Relaxed surfaces of BaF2 (Fm-3m)

Miller indices refer to the conventional cell with roughly a = 6.2 Å. A slab's termination, or an adsorbate's site, needn't be the most stable one. Unless it was free, the lattice is the bulk crystal's, which may come from another functional.

A (111) slab (4 Ba and 8 F atoms), relaxed in r2SCAN+rVV10:
12
Lattice="4.3579 0 0 -2.179 3.7741 0 0 0 28.2539" pbc="T T F"
F 2.179 1.258 7.999
Ba 0 0 8.801
F 0 2.516 9.708
F 0 0 11.433
Ba 0 2.516 12.345
F 2.179 1.258 13.233
F 0 2.516 15.021
Ba 2.179 1.258 15.909
F 0 0 16.821
F 2.179 1.258 18.546
Ba 0 0 19.453
F 0 2.516 20.255

A (110) slab (14 Ba and 28 F atoms), relaxed in r2SCAN+rVV10:
42
Lattice="4.3579 0 0 0 12.3261 0 0 0 31.0528" pbc="T T F"
F 2.179 4.675 7.99
F 2.179 7.647 7.98
Ba 0 6.16 8.069
F 0 1.706 10.138
Ba 2.179 3.094 10.125
F 0 4.68 10.13
F 0 7.647 10.124
Ba 2.179 9.235 10.109
F 0 10.623 10.133
Ba 0 0.002 12.161
F 2.179 10.785 12.249
F 2.179 1.544 12.265
F 2.179 4.616 12.266
Ba 0 6.164 12.328
F 2.179 7.713 12.25
F 0 1.531 14.413
Ba 2.179 9.276 14.427
F 0 10.803 14.414
Ba 2.179 3.052 14.459
F 0 4.606 14.456
F 0 7.715 14.457
Ba 0 0.03 16.594
F 2.179 1.551 16.64
F 2.179 4.605 16.639
Ba 0 6.132 16.626
F 2.179 7.693 16.596
F 2.179 10.801 16.597
Ba 2.179 9.244 18.725
F 0 1.538 18.788
F 0 4.623 18.804
F 0 7.694 18.803
F 0 10.792 18.787
Ba 2.179 3.079 18.892
F 2.179 1.376 20.915
F 2.179 4.784 20.92
Ba 0 6.173 20.944
F 2.179 7.76 20.929
F 2.179 10.728 20.923
Ba 0 12.313 20.927
Ba 2.179 9.248 22.984
F 0 7.761 23.072
F 0 10.732 23.063

A (331) slab (10 Ba and 20 F atoms), relaxed in r2SCAN+rVV10:
30
Lattice="4.3579 0 0 2.179 9.4979 0 0 0 29.2321" pbc="T T F"
F 2.179 1.543 7.956
Ba 4.358 0.08 8.373
F 4.358 8.187 8.628
F 4.358 4.866 9.415
Ba 2.179 3.502 9.714
F 4.358 1.96 10.075
F 2.179 8.516 10.71
Ba 4.358 6.971 10.994
F 2.179 5.515 11.443
F 2.179 2.501 12.136
Ba 4.358 0.976 12.53
F 4.358 8.977 12.836
F 4.358 6.006 13.533
Ba 2.179 4.525 13.912
F 4.358 3.007 14.248
F 2.179 9.491 14.984
Ba 4.358 7.973 15.32
F 2.179 6.491 15.699
F 2.179 3.52 16.396
Ba 4.358 2.023 16.702
F 2.179 0.499 17.096
F 4.358 6.982 17.789
Ba 2.179 5.527 18.238
F 4.358 3.981 18.522
F 4.358 1.039 19.157
Ba 4.358 8.996 19.518
F 2.179 7.631 19.817
F 2.179 4.31 20.604
Ba 4.358 2.919 20.859
F 2.179 1.456 21.276
